Relaxed surfaces of Ta5Ga2C3 (R-3m)

Miller indices refer to the conventional cell with roughly a = 3.1 Å, c = 48.6 Å. A slab's termination, or an adsorbate's site, needn't be the most stable one. Unless it was free, the lattice is the bulk crystal's, which may come from another functional.

A (01-12) slab (12 C, 8 Ga and 20 Ta atoms), relaxed in PBEsol:
40
Lattice="3.0847 0 0 0 16.2935 0 0 0 27.1473" pbc="T T F"
Ga 0 4.655 7.607
Ta 1.542 2.445 8.318
C 0 1.072 8.745
Ta 1.542 6.652 8.772
C 0 7.941 9.487
Ta 1.542 16.095 9.686
Ga 1.542 4.376 10.22
C 0 14.589 10.238
Ta 1.542 8.926 10.608
Ta 0 2.136 10.786
Ta 1.542 13.393 11.067
Ta 0 6.454 11.257
C 1.542 0.806 11.527
Ga 0 11.072 11.556
C 1.542 7.591 12.262
Ta 0 15.744 12.297
Ga 0 4.089 12.787
C 1.542 14.303 12.947
Ta 0 8.703 13.286
Ta 1.542 1.853 13.412
Ta 0 12.981 13.736
Ta 1.542 6.13 13.861
C 0 0.53 14.2
Ga 1.542 10.745 14.361
C 0 7.242 14.885
Ta 1.542 15.383 14.851
Ga 1.542 3.761 15.591
C 0 14.028 15.621
Ta 1.542 8.379 15.89
Ta 0 1.44 16.08
Ta 1.542 12.698 16.362
Ta 0 5.908 16.539
C 1.542 0.245 16.909
Ga 0 10.457 16.927
Ta 0 15.032 17.462
C 1.542 6.892 17.66
Ta 0 8.181 18.375
C 1.542 13.762 18.402
Ta 0 12.388 18.83
Ga 1.542 10.179 19.54

A (0001) slab (3 C, 2 Ga and 5 Ta atoms), relaxed in PBEsol with the first 4 atoms held:
10
Lattice="3.0847 0 0 -1.5424 2.6714 0 0 0 28.9369" pbc="T T F"
Ga 0 0 12.065
Ta 1.542 0.89 14.225
C 0 1.781 15.472
Ta 0 0 16.776
Ta 0 0 7.482
C 0 1.781 8.655
Ta 1.542 0.89 9.892
C 1.542 0.89 18.085
Ta 0 1.781 19.326
Ga 0 0 21.531

A (01-18) slab (15 C, 10 Ga and 25 Ta atoms), relaxed in PBEsol:
50
Lattice="3.0847 0 0 0 17.6934 0 0 0 27.3004" pbc="T T F"
Ta 0 0.397 7.613
Ga 0 15.424 8.131
C 0 11.68 8.34
Ta 1.542 13.114 8.323
C 1.542 1.374 8.623
C 0 8.584 8.945
Ta 1.542 10.196 8.871
Ga 0 4.798 9.28
Ta 1.542 7.218 9.41
Ta 0 2.063 9.935
Ta 1.542 17.144 9.895
Ta 0 12.135 10.598
Ga 1.542 14.508 10.641
C 1.542 10.635 10.913
C 0 0.271 11.184
Ta 0 9.091 11.256
C 1.542 7.546 11.483
Ga 1.542 3.722 11.664
Ta 0 6.054 11.84
Ta 0 16.112 12.341
Ta 1.542 1.016 12.493
Ta 1.542 11.072 13.019
Ga 0 13.408 13.094
C 0 9.58 13.369
Ta 1.542 8.013 13.65
C 1.542 16.86 13.65
C 0 6.446 13.932
Ga 0 2.618 14.207
Ta 1.542 4.954 14.282
Ta 1.542 15.01 14.807
Ta 0 17.608 14.96
Ta 0 9.972 15.46
Ga 1.542 12.304 15.637
C 1.542 8.48 15.817
Ta 0 6.935 16.045
C 0 15.755 16.116
C 1.542 5.391 16.387
Ga 1.542 1.518 16.659
Ta 0 3.891 16.703
Ta 0 13.963 17.365
Ta 1.542 16.576 17.406
Ta 1.542 8.808 17.89
Ga 0 11.229 18.02
Ta 1.542 5.83 18.429
C 0 7.442 18.355
C 1.542 14.652 18.677
Ta 1.542 2.912 18.978
C 0 4.346 18.96
Ga 0 0.602 19.17
Ta 0 15.629 19.688

A (10-14) slab (12 C, 8 Ga and 20 Ta atoms), relaxed in PBEsol:
40
Lattice="3.0847 0 0 0 16.583 0 0 0 27.3017" pbc="T T F"
Ta 0 1.06 7.668
C 1.542 16.534 8.499
Ga 0 3.596 8.662
Ta 1.542 5.799 9.338
C 0 7.232 9.618
Ta 0 15.622 9.794
Ta 1.542 1.604 10.076
Ta 1.542 8.492 10.385
Ga 0 10.877 10.735
C 1.542 14.377 10.753
C 0 0.573 11.217
Ga 1.542 3.999 11.375
Ta 0 6.317 11.776
Ta 0 13.431 11.84
C 1.542 7.734 12.357
Ta 1.542 16.062 12.374
Ta 0 2.1 12.729
Ta 0 9.106 12.98
Ga 1.542 11.444 13.24
C 0 14.89 13.423
C 1.542 1.119 13.879
Ga 0 4.566 14.061
Ta 1.542 6.903 14.322
Ta 1.542 13.91 14.573
C 0 8.275 14.945
Ta 0 16.53 14.928
Ta 1.542 2.579 15.462
Ta 1.542 9.692 15.526
Ga 0 12.01 15.927
C 1.542 15.436 16.085
C 0 1.632 16.549
Ga 1.542 5.132 16.567
Ta 0 7.517 16.916
Ta 0 14.405 17.226
Ta 1.542 0.388 17.508
C 1.542 8.777 17.683
Ta 0 10.21 17.964
Ga 1.542 12.413 18.64
C 0 16.058 18.803
Ta 1.542 14.949 19.634

A (0 1 -1 11) slab (30 C, 20 Ga and 50 Ta atoms), relaxed in PBEsol:
100
Lattice="3.0847 0 0 0 37.8553 0 0 0 26.3294" pbc="T T F"
C 0 20.725 7.441
C 0 12.163 8.316
Ta 0 18.926 8.295
Ga 0 5.149 8.433
Ga 1.542 24.246 8.377
Ta 1.542 0.024 8.456
Ta 1.542 13.592 8.47
Ta 1.542 21.442 8.549
C 1.542 31.229 8.452
C 0 9.008 8.55
C 1.542 28.062 8.595
Ta 0 32.657 8.631
Ta 1.542 10.621 8.669
Ga 0 15.93 8.652
Ga 1.542 35.007 8.74
Ta 0 29.672 8.755
Ta 0 2.416 8.917
Ta 1.542 7.597 8.857
Ta 0 26.638 8.854
C 1.542 19.486 9.613
C 0 0.46 9.818
Ta 1.542 17.452 10.507
Ta 0 12.348 10.61
Ga 0 22.838 10.576
Ga 1.542 3.851 10.736
C 1.542 10.812 10.744
Ta 1.542 31.327 10.743
Ta 0 36.364 10.711
C 0 29.801 10.843
Ta 0 9.23 10.907
Ga 1.542 14.701 10.947
C 1.542 7.668 10.958
Ta 0 20.039 11.024
C 0 26.658 10.954
Ta 1.542 28.223 10.952
Ta 0 6.14 11.125
Ta 1.542 25.128 11.085
Ga 0 33.65 11.13
Ta 1.542 1.07 11.205
C 0 18.052 11.902
C 1.542 36.948 12.114
Ta 0 16.078 12.815
Ta 1.542 10.981 12.884
Ga 1.542 21.377 12.946
Ta 0 29.916 12.996
Ta 1.542 34.983 13.022
Ga 0 2.449 13.097
C 0 9.459 13.071
C 1.542 28.385 13.115
Ta 1.542 7.868 13.165
Ga 0 13.286 13.232
C 1.542 25.205 13.215
Ta 0 26.795 13.165
C 0 6.276 13.258
Ta 1.542 18.607 13.307
Ta 0 23.674 13.334
Ta 1.542 4.754 13.445
Ga 1.542 32.214 13.384
Ta 0 37.513 13.515
C 1.542 16.642 14.216
C 0 35.538 14.427
Ta 1.542 14.666 15.124
Ta 0 9.595 15.204
Ga 0 19.94 15.199
Ta 1.542 28.462 15.244
Ta 0 33.552 15.305
Ga 1.542 1.034 15.383
Ta 0 6.506 15.422
C 1.542 8.067 15.372
Ta 1.542 25.367 15.377
C 0 26.932 15.375
C 0 23.79 15.486
C 1.542 4.924 15.585
Ga 1.542 11.884 15.593
Ta 0 17.227 15.618
Ta 1.542 22.264 15.586
Ta 0 3.387 15.719
Ga 0 30.753 15.753
Ta 1.542 36.139 15.823
C 0 15.275 16.511
C 1.542 34.105 16.716
Ta 0 13.319 17.413
Ta 1.542 8.138 17.472
Ta 0 26.952 17.475
Ga 1.542 18.583 17.589
Ta 0 23.918 17.574
Ta 1.542 5.115 17.66
Ta 0 20.933 17.698
C 1.542 25.528 17.734
Ga 0 37.66 17.677
C 0 6.727 17.779
Ta 1.542 32.149 17.78
Ta 1.542 2.143 17.86
Ga 0 10.587 17.897
Ta 1.542 15.711 17.873
C 1.542 22.361 17.878
C 0 3.572 18.013
Ga 1.542 29.344 17.952
Ta 0 34.665 18.035
C 0 32.865 18.888

A (0 1 -1 17) slab (18 C, 12 Ga and 30 Ta atoms), relaxed in PBEsol with the first 22 atoms held:
60
Lattice="3.0847 0 0 1.5424 22.1692 0 0 0 26.3205" pbc="T T F"
Ga 3.085 19.006 11.064
C 3.085 14.1 11.353
Ga 3.085 9.193 11.643
Ta 3.085 11.987 11.816
Ta 1.542 21.193 11.889
C 1.542 0.543 12.09
Ta 3.085 2.103 12.329
C 1.542 3.663 12.569
Ta 3.085 5.183 12.77
Ta 1.542 14.389 12.842
Ga 1.542 17.182 13.016
C 1.542 12.276 13.305
Ga 1.542 7.369 13.594
Ta 1.542 10.162 13.768
Ta 3.085 19.369 13.84
C 1.542 20.888 14.041
Ta 1.542 0.279 14.281
C 3.085 1.839 14.52
Ta 1.542 3.358 14.721
Ta 3.085 12.565 14.794
Ga 3.085 15.358 14.967
C 3.085 10.451 15.257
C 3.085 17.611 7.492
Ga 3.085 12.865 7.754
Ta 3.085 15.668 7.965
Ta 3.085 2.799 8.109
C 1.542 4.223 8.112
Ta 3.085 5.792 8.565
C 1.542 7.364 8.557
Ta 1.542 18.084 8.725
Ta 3.085 8.726 9.017
Ga 1.542 20.847 9.047
C 1.542 15.966 9.376
Ga 1.542 11.053 9.452
Ta 1.542 0.854 9.935
Ta 1.542 13.817 9.913
C 3.085 2.382 10.135
Ta 1.542 3.922 10.427
C 3.085 5.493 10.636
Ta 1.542 7.014 10.83
Ta 3.085 16.23 10.868
Ga 3.085 5.503 15.601
Ta 3.085 8.309 15.719
Ta 1.542 17.535 15.78
C 3.085 19.058 15.976
Ta 1.542 20.635 16.185
C 1.542 0.004 16.474
Ta 3.085 1.524 16.675
Ta 1.542 10.707 16.71
C 1.542 8.602 17.204
Ga 1.542 13.471 17.158
Ga 1.542 3.746 17.597
Ta 3.085 15.822 17.59
Ta 1.542 6.509 17.684
Ta 3.085 18.759 18.044
C 1.542 17.186 18.052
C 1.542 20.328 18.499
Ta 3.085 21.751 18.504
Ta 3.085 8.797 18.621
Ga 3.085 11.497 18.97

A (1 0 -1 10) slab (15 C, 10 Ga and 25 Ta atoms), relaxed in PBEsol:
50
Lattice="3.0847 0 0 0 18.4825 0 0 0 26.1289" pbc="T T F"
C 0 8.901 7.474
Ta 1.542 13.351 8.002
C 1.542 1.524 8.266
Ga 1.542 5.334 8.318
Ta 0 0.062 8.397
Ta 0 10.721 8.392
Ga 1.542 16.207 8.442
Ta 1.542 8.174 8.549
Ta 0 2.963 8.633
C 0 12.803 9.28
C 1.542 10.027 9.725
Ta 0 14.738 10.3
Ga 0 6.644 10.527
Ta 1.542 1.3 10.577
Ta 1.542 12.077 10.701
C 0 2.82 10.75
Ga 0 17.427 10.852
Ta 1.542 4.312 10.953
Ta 0 9.397 11.114
C 1.542 14.055 11.658
C 0 11.329 12.103
Ta 1.542 15.98 12.654
Ta 0 2.568 12.897
Ga 1.542 7.939 12.957
C 1.542 4.093 13.064
Ta 0 13.334 13.064
Ga 1.542 0.247 13.172
Ta 0 5.618 13.232
Ta 1.542 10.688 13.475
C 0 15.339 14.025
C 1.542 12.613 14.471
Ta 0 17.271 15.015
Ta 1.542 3.874 15.176
Ga 0 9.241 15.277
C 0 5.366 15.379
Ta 1.542 14.591 15.428
Ga 0 1.541 15.602
Ta 1.542 6.886 15.552
Ta 0 11.93 15.828
C 1.542 16.641 16.404
C 0 13.865 16.849
Ta 0 5.223 17.496
Ta 1.542 0.012 17.58
Ta 0 8.124 17.732
Ga 1.542 10.461 17.687
Ta 0 15.947 17.737
Ga 1.542 2.851 17.81
C 1.542 6.662 17.863
Ta 1.542 13.317 18.127
C 0 17.767 18.654

A (0 2 -2 13) slab (27 C, 18 Ga and 45 Ta atoms), relaxed in PBEsol with the first 34 atoms held:
90
Lattice="3.0847 0 0 1.5424 34.3983 0 0 0 27.7734" pbc="T T F"
Ta 1.542 29.599 11.715
C 3.085 16.479 11.754
Ga 3.085 27.265 11.826
Ta 1.542 14.952 12.154
Ga 3.085 2.638 12.481
Ta 1.542 0.304 12.593
C 3.085 13.424 12.553
C 1.542 6.127 12.783
Ta 1.542 22.02 12.789
Ta 3.085 24.633 12.777
Ta 1.542 11.95 12.972
C 1.542 33.228 13.012
Ga 3.085 9.616 13.084
Ta 3.085 31.701 13.411
Ga 1.542 19.388 13.739
C 1.542 30.174 13.811
Ta 3.085 17.054 13.851
Ta 1.542 4.372 14.046
Ta 3.085 6.984 14.034
C 3.085 22.877 14.04
Ta 3.085 28.7 14.23
C 1.542 15.58 14.269
Ga 1.542 26.366 14.342
Ta 3.085 14.053 14.669
Ga 1.542 1.739 14.997
C 1.542 12.525 15.069
Ta 1.542 33.803 15.108
C 3.085 5.228 15.298
Ta 3.085 21.121 15.304
Ta 1.542 23.733 15.292
Ta 3.085 11.051 15.488
C 3.085 32.329 15.527
Ga 1.542 8.717 15.599
Ta 1.542 30.802 15.927
Ga 3.085 4.343 7.541
Ta 1.542 2.037 7.766
C 3.085 0.602 7.874
Ta 1.542 23.695 7.95
Ta 3.085 33.544 8.487
Ga 1.542 21.062 8.652
C 1.542 31.938 8.664
C 3.085 24.734 8.896
Ta 3.085 18.765 8.989
Ta 1.542 6.001 9.148
C 1.542 17.339 9.11
Ta 3.085 30.608 9.226
Ga 1.542 28.169 9.281
Ta 3.085 15.892 9.734
C 1.542 14.286 9.914
Ga 1.542 3.483 10.042
Ta 3.085 1.167 10.106
C 3.085 7.076 10.135
Ta 1.542 25.513 10.157
Ta 3.085 22.895 10.288
Ta 3.085 12.959 10.488
C 3.085 34.106 10.507
Ga 1.542 10.517 10.554
Ta 1.542 32.594 10.939
Ga 3.085 20.307 11.213
Ta 1.542 17.945 11.338
C 3.085 31.067 11.281
Ta 1.542 7.848 11.401
C 1.542 23.8 11.519
Ta 3.085 5.256 11.56
Ta 1.542 16.042 16.344
C 3.085 29.275 16.327
Ga 3.085 18.404 16.403
Ta 1.542 6.125 16.54
C 1.542 21.978 16.548
Ta 3.085 3.508 16.647
Ta 1.542 27.809 16.744
C 3.085 14.699 16.896
Ga 3.085 25.437 16.893
Ta 1.542 13.102 17.087
Ga 3.085 0.837 17.531
Ta 3.085 32.799 17.592
C 3.085 11.656 17.716
Ta 1.542 10.232 17.84
Ta 1.542 20.278 17.82
Ta 3.085 22.851 17.81
C 1.542 4.273 17.918
Ga 3.085 7.944 18.178
C 1.542 31.469 18.162
Ta 3.085 29.857 18.345
Ta 3.085 5.309 18.867
C 1.542 28.41 18.969
C 3.085 20.962 19.145
Ta 3.085 26.983 19.1
Ga 1.542 24.688 19.476
Ta 1.542 22.023 20.093
